Relaxed structures from a DFT study of CH2CHCH2 adsorbed on Co/Si-terminated CoSi(100) precovered with 8.5 SiCl per nm²

They can include metastable forms and reference structures, such as a clean host or a free molecule. Learned potentials proposed many of the starting structures, and made any amorphous part.

A slab (C3Cl10Co48H5Si58), relaxed in rev-vdW-DF2 with the first 48 atoms held:
124
Lattice="12.4992 0 0 -3.1248 9.3744 0 0 0 27.5" pbc="T T F"
Co 0 2.219 6
Co 6.25 2.219 6
Co 3.125 5.344 6
Co 9.374 5.344 6
Co 0 8.469 6
Co 6.25 8.469 6
Si 0.983 0 6.055
Si 7.232 0 6.055
Si 4.107 3.125 6.055
Si 10.357 3.125 6.055
Si 0.983 6.25 6.055
Si 7.232 6.25 6.055
Si 4.687 0.58 6.874
Si 10.937 0.58 6.874
Co 2.468 1.562 6.929
Co 8.718 1.562 6.929
Si 1.562 3.704 6.874
Si 7.812 3.704 6.874
Co -0.657 4.687 6.929
Co 5.593 4.687 6.929
Si -1.562 6.829 6.874
Si 4.687 6.829 6.874
Co 2.468 7.812 6.929
Co 8.718 7.812 6.929
Co 4.687 2.468 8.21
Co 10.937 2.468 8.21
Co 1.562 5.593 8.21
Co 7.812 5.593 8.21
Co -1.562 8.718 8.21
Co 4.687 8.718 8.21
Si 0.58 1.562 8.264
Si 6.829 1.562 8.264
Si 3.704 4.687 8.264
Si 9.954 4.687 8.264
Si 0.58 7.812 8.264
Si 6.829 7.812 8.264
Co 5.344 0 9.138
Co 11.594 0 9.138
Si 3.125 0.983 9.084
Si 9.374 0.983 9.084
Co 2.219 3.125 9.138
Co 8.469 3.125 9.138
Si 0 4.107 9.084
Si 6.25 4.107 9.084
Co -0.906 6.25 9.138
Co 5.344 6.25 9.138
Si 3.125 7.232 9.084
Si 9.374 7.232 9.084
Co 0.005 2.202 10.433
Co 6.254 2.206 10.415
Co 3.109 5.33 10.408
Co 9.383 5.349 10.418
Co -0.008 8.476 10.415
Co 6.245 8.464 10.427
Si 0.977 0.005 10.495
Si 7.235 0.006 10.483
Si 4.103 3.111 10.49
Si 10.362 3.132 10.501
Si 0.981 6.235 10.472
Si 7.238 6.242 10.492
Si 4.694 0.584 11.292
Si 10.951 0.589 11.301
Co 8.743 1.553 11.35
Si 1.542 3.668 11.325
Si 7.831 3.691 11.279
Co -0.657 4.687 11.339
Co 5.609 4.659 11.325
Si -1.563 6.839 11.285
Si 4.704 6.816 11.289
Co 2.51 7.794 11.319
Co 2.467 1.555 11.391
Co 8.726 7.808 11.387
Si 3.673 4.733 12.622
Co 7.858 5.532 12.633
Co 1.572 5.56 12.636
Si 0.618 7.852 12.581
Si 6.823 1.604 12.694
Co 4.712 2.461 12.656
Co 10.995 2.487 12.661
Si 6.767 7.85 12.679
Co -1.541 8.704 12.704
Co 4.667 8.714 12.67
Si 0.591 1.498 12.782
Si 10.003 4.747 12.802
Si 9.416 0.834 13.499
Co 8.503 3.071 13.536
Si 6.348 4.03 13.512
Si 0.012 4.088 13.543
Co 5.348 6.157 13.486
Co -0.827 6.297 13.519
Si 3.16 7.089 13.529
Si 9.395 7.13 13.548
Co 2.255 9.323 13.527
Si 3.191 0.9 13.6
Co 8.4 9.3 13.555
Co 2.271 3.021 13.692
Si 4.282 3.718 14.697
Si 7.301 6.577 14.682
Si 1.057 6.333 14.858
Si -0.996 8.064 14.909
Si 4.115 9.319 14.88
Si 10.346 3.104 14.962
Si 8.018 2.05 15.423
Si 1.252 8.723 15.385
Si 11.56 1.174 15.453
Si 1.193 2.323 15.478
Cl 10.508 4.51 16.501
Cl 4.556 8.03 16.48
Cl 4.808 3.404 16.679
Cl 1.361 5.372 16.7
Cl 7.466 6.083 16.683
Cl -1.939 7.971 16.752
Cl 11.047 0.465 17.356
Cl 1.839 2.115 17.439
Cl 1.504 9.207 17.384
Cl 7.984 2.379 17.47
H 3.625 4.981 19.043
C 3.877 6.028 19.219
H 3.07 6.758 19.157
H 6.081 4.452 19.381
C 5.176 6.409 19.493
C 6.234 5.519 19.556
H 5.384 7.472 19.651
H 7.245 5.851 19.788

A slab (C3Cl10Co48H5Si58), relaxed in rev-vdW-DF2 with the first 48 atoms held:
124
Lattice="12.4992 0 0 -3.1248 9.3744 0 0 0 27.5" pbc="T T F"
Co 0 2.219 6
Co 6.25 2.219 6
Co 3.125 5.344 6
Co 9.374 5.344 6
Co 0 8.469 6
Co 6.25 8.469 6
Si 0.983 0 6.055
Si 7.232 0 6.055
Si 4.107 3.125 6.055
Si 10.357 3.125 6.055
Si 0.983 6.25 6.055
Si 7.232 6.25 6.055
Si 4.687 0.58 6.874
Si 10.937 0.58 6.874
Co 2.468 1.562 6.929
Co 8.718 1.562 6.929
Si 1.562 3.704 6.874
Si 7.812 3.704 6.874
Co -0.657 4.687 6.929
Co 5.593 4.687 6.929
Si -1.562 6.829 6.874
Si 4.687 6.829 6.874
Co 2.468 7.812 6.929
Co 8.718 7.812 6.929
Co 4.687 2.468 8.21
Co 10.937 2.468 8.21
Co 1.562 5.593 8.21
Co 7.812 5.593 8.21
Co -1.562 8.718 8.21
Co 4.687 8.718 8.21
Si 0.58 1.562 8.264
Si 6.829 1.562 8.264
Si 3.704 4.687 8.264
Si 9.954 4.687 8.264
Si 0.58 7.812 8.264
Si 6.829 7.812 8.264
Co 5.344 0 9.138
Co 11.594 0 9.138
Si 3.125 0.983 9.084
Si 9.374 0.983 9.084
Co 2.219 3.125 9.138
Co 8.469 3.125 9.138
Si 0 4.107 9.084
Si 6.25 4.107 9.084
Co -0.906 6.25 9.138
Co 5.344 6.25 9.138
Si 3.125 7.232 9.084
Si 9.374 7.232 9.084
Co 0.004 2.202 10.434
Co 6.254 2.207 10.414
Co 3.109 5.329 10.409
Co 9.383 5.349 10.419
Co -0.009 8.476 10.414
Co 6.246 8.465 10.425
Si 0.976 0.005 10.495
Si 7.235 0.007 10.481
Si 4.103 3.111 10.491
Si 10.362 3.132 10.501
Si 0.981 6.235 10.472
Si 7.238 6.242 10.494
Si 4.693 0.584 11.291
Si 10.951 0.59 11.301
Co 8.744 1.554 11.348
Si 1.542 3.669 11.326
Si 7.831 3.692 11.28
Co -0.657 4.687 11.339
Co 5.61 4.659 11.327
Si -1.563 6.839 11.285
Si 4.703 6.816 11.287
Co 2.509 7.794 11.316
Co 2.466 1.555 11.391
Co 8.726 7.808 11.389
Si 3.674 4.734 12.625
Co 7.858 5.53 12.637
Co 1.572 5.56 12.637
Si 0.618 7.85 12.58
Si 6.823 1.604 12.692
Co 4.711 2.459 12.655
Co 10.995 2.49 12.665
Si 6.767 7.85 12.677
Co -1.542 8.704 12.704
Co 4.667 8.714 12.662
Si 0.592 1.498 12.783
Si 10.004 4.747 12.804
Si 9.416 0.834 13.495
Co 8.502 3.071 13.535
Si 6.348 4.029 13.516
Si 0.012 4.089 13.544
Co 5.35 6.16 13.482
Co -0.827 6.296 13.521
Si 3.16 7.091 13.526
Co 2.255 9.321 13.521
Si 3.191 0.899 13.599
Si 9.392 7.13 13.551
Co 8.399 9.301 13.555
Co 2.272 3.019 13.692
Si 4.283 3.722 14.698
Si 7.296 6.579 14.687
Si 1.057 6.332 14.861
Si -0.996 8.064 14.909
Si 4.116 9.317 14.87
Si 10.34 3.103 14.964
Si 8.016 2.048 15.42
Si 1.253 8.722 15.38
Si 11.56 1.177 15.451
Si 1.194 2.321 15.477
Cl 10.505 4.508 16.503
Cl 4.561 8.016 16.462
Cl 4.782 3.484 16.696
Cl 1.369 5.374 16.704
Cl 7.467 6.086 16.685
Cl -1.938 7.973 16.753
Cl 11.043 0.467 17.354
Cl 1.842 2.106 17.44
Cl 1.517 9.223 17.376
Cl 7.956 2.381 17.465
H 2.795 6.551 19.319
H 3.393 4.154 19.447
C 4.159 4.925 19.522
C 3.844 6.269 19.459
H 4.502 8.328 19.509
C 4.786 7.277 19.552
H 5.193 4.599 19.656
H 5.848 7.046 19.662

A slab (C3Cl10Co48H5Si58, net moment 0.8 μB), relaxed in rev-vdW-DF2 with the first 48 atoms held:
124
Lattice="12.4992 0 0 -3.1248 9.3744 0 0 0 27.5" pbc="T T F"
Co 0 2.219 6
Co 6.25 2.219 6
Co 3.125 5.344 6
Co 9.374 5.344 6
Co 0 8.469 6
Co 6.25 8.469 6
Si 0.983 0 6.055
Si 7.232 0 6.055
Si 4.107 3.125 6.055
Si 10.357 3.125 6.055
Si 0.983 6.25 6.055
Si 7.232 6.25 6.055
Si 4.687 0.58 6.874
Si 10.937 0.58 6.874
Co 2.468 1.562 6.929
Co 8.718 1.562 6.929
Si 1.562 3.704 6.874
Si 7.812 3.704 6.874
Co -0.657 4.687 6.929
Co 5.593 4.687 6.929
Si -1.562 6.829 6.874
Si 4.687 6.829 6.874
Co 2.468 7.812 6.929
Co 8.718 7.812 6.929
Co 4.687 2.468 8.21
Co 10.937 2.468 8.21
Co 1.562 5.593 8.21
Co 7.812 5.593 8.21
Co -1.562 8.718 8.21
Co 4.687 8.718 8.21
Si 0.58 1.562 8.264
Si 6.829 1.562 8.264
Si 3.704 4.687 8.264
Si 9.954 4.687 8.264
Si 0.58 7.812 8.264
Si 6.829 7.812 8.264
Co 5.344 0 9.138
Co 11.594 0 9.138
Si 3.125 0.983 9.084
Si 9.374 0.983 9.084
Co 2.219 3.125 9.138
Co 8.469 3.125 9.138
Si 0 4.107 9.084
Si 6.25 4.107 9.084
Co -0.906 6.25 9.138
Co 5.344 6.25 9.138
Si 3.125 7.232 9.084
Si 9.374 7.232 9.084
Co 0.005 2.202 10.433
Co 6.253 2.207 10.414
Co 3.109 5.33 10.409
Co 9.383 5.349 10.419
Co -0.009 8.476 10.414
Co 6.246 8.465 10.426
Si 0.976 0.005 10.495
Si 7.235 0.006 10.482
Si 4.102 3.111 10.49
Si 10.362 3.132 10.501
Si 0.981 6.235 10.472
Si 7.238 6.242 10.493
Si 4.694 0.583 11.291
Si 10.951 0.589 11.301
Co 8.744 1.554 11.349
Si 1.543 3.669 11.326
Si 7.83 3.692 11.28
Co -0.657 4.687 11.339
Co 5.609 4.659 11.326
Si -1.563 6.839 11.285
Si 4.704 6.816 11.288
Co 2.51 7.794 11.318
Co 2.467 1.554 11.391
Co 8.725 7.808 11.387
Si 3.675 4.734 12.629
Co 7.858 5.531 12.636
Co 1.573 5.56 12.637
Si 0.619 7.85 12.581
Si 6.823 1.604 12.693
Co 4.712 2.458 12.655
Co 10.995 2.489 12.662
Si 6.768 7.851 12.679
Co -1.541 8.703 12.704
Co 4.668 8.715 12.668
Si 0.591 1.498 12.782
Si 10.003 4.747 12.803
Si 9.416 0.835 13.499
Co 8.502 3.072 13.535
Si 6.345 4.03 13.514
Si 0.012 4.089 13.543
Co 5.351 6.16 13.481
Co -0.826 6.296 13.52
Si 3.161 7.091 13.528
Si 9.393 7.13 13.549
Co 2.256 9.322 13.524
Si 3.191 0.897 13.6
Co 8.4 9.3 13.554
Co 2.27 3.018 13.69
Si 4.28 3.703 14.699
Si 7.299 6.574 14.686
Si 1.058 6.333 14.861
Si -0.995 8.062 14.91
Si 4.115 9.32 14.877
Si 10.343 3.105 14.962
Si 8.014 2.053 15.421
Si 1.253 8.724 15.384
Si 11.557 1.176 15.452
Si 1.191 2.321 15.476
Cl 10.51 4.509 16.501
Cl 4.563 8.027 16.47
Cl 4.787 3.446 16.686
Cl 1.375 5.375 16.702
Cl 7.465 6.079 16.68
Cl -1.939 7.971 16.75
Cl 11.043 0.465 17.353
Cl 1.841 2.101 17.434
Cl 1.512 9.217 17.378
Cl 7.966 2.389 17.463
H 3.446 6.732 19.003
H 5.741 7.603 19.308
C 4.225 6.06 19.376
H 2.863 4.383 19.495
C 5.503 6.564 19.537
C 3.879 4.747 19.644
H 6.314 5.928 19.898
H 4.622 4.035 20.008
